Relaxed surfaces of La4Ni3O8 (I4/mmm)

Miller indices refer to the conventional cell with roughly a = 4.0 Å, c = 26.1 Å. A slab's termination, or an adsorbate's site, needn't be the most stable one. Unless it was free, the lattice is the bulk crystal's, which may come from another functional.

A (107) slab (24 La, 18 Ni and 48 O atoms, net moment 2 μB), relaxed in r2SCAN+U with the first 29 atoms held:
90
Lattice="8.0526 0 0 2.0131 19.0536 0 0 0 23.7697" pbc="T T F"
O 2.013 17.833 6.903
O 2.013 12.514 7.229
O 6.039 7.303 7.342
O 6.039 12.433 7.331
O 2.014 7.33 7.397
O 2.011 2.367 7.64
O 6.042 2.358 7.645
Ni 4.024 2.085 7.668
Ni 8.056 2.189 7.667
La 2.011 4.916 7.786
La 6.042 4.903 7.788
La 3.85 18.615 7.869
La 8.229 18.619 7.869
La 4.005 13.326 7.997
La 8.074 13.325 7.997
O 4.166 16.198 8.022
O 7.912 16.199 8.021
Ni 2.013 16.194 8.061
La 4.053 8.125 8.222
La 8.026 8.127 8.221
Ni 6.04 16.187 8.232
O 4.126 10.811 8.382
O 7.952 10.812 8.382
Ni 6.039 10.904 8.384
Ni 2.013 11.014 8.423
O 4.027 5.707 8.571
O 8.052 5.717 8.576
O 4.025 0.688 9.042
O 8.054 0.755 9.046
O 2.013 14.636 9.331
O 6.039 14.642 9.416
O 2.013 9.442 9.602
O 6.04 9.416 9.581
O 2.015 4.37 10.008
O 6.037 4.352 10.009
Ni 6.039 18.117 10.201
La 2.013 1.987 10.341
La 6.04 1.973 10.344
Ni 2.013 18.254 10.388
O 4.032 18.312 10.414
O 8.046 18.314 10.416
Ni 2.013 12.954 10.543
La 3.967 15.718 10.53
La 8.112 15.718 10.53
O 4.003 13.102 10.643
O 8.076 13.103 10.645
La 4.069 10.479 10.807
La 8.01 10.479 10.808
Ni 6.039 13.244 10.788
O 4.001 7.888 10.929
O 8.078 7.893 10.933
La 4.039 5.183 10.982
La 8.04 5.186 10.981
Ni 6.039 7.95 11.013
Ni 2.013 8.073 11.039
O 4.028 2.788 11.317
O 8.051 2.806 11.32
O 6.039 16.765 11.701
O 2.013 16.778 11.809
O 6.039 11.612 11.884
O 2.014 11.52 12.005
O 2.015 6.445 12.275
O 6.039 6.499 12.398
O 2.014 1.427 12.74
O 6.039 1.431 12.746
Ni 6.039 15.151 12.853
O 3.922 15.343 12.932
O 8.156 15.345 12.933
Ni 2.013 15.288 12.985
La 4.005 18.086 13.113
La 8.073 18.086 13.116
Ni 2.012 9.925 13.193
Ni 6.04 10.157 13.24
O 4.12 10.031 13.312
O 7.96 10.034 13.313
La 4.023 12.879 13.341
La 8.055 12.879 13.342
La 3.911 7.588 13.447
La 8.169 7.584 13.45
La 4.024 2.21 13.523
La 8.054 2.223 13.521
O 4.02 4.806 13.678
O 8.061 4.822 13.681
Ni 2.015 4.992 13.665
Ni 6.037 5.048 13.706
O 2.013 13.744 14.033
O 2.013 18.919 14.002
O 6.039 18.885 13.957
O 6.04 13.653 14.068
O 2.014 8.371 14.38
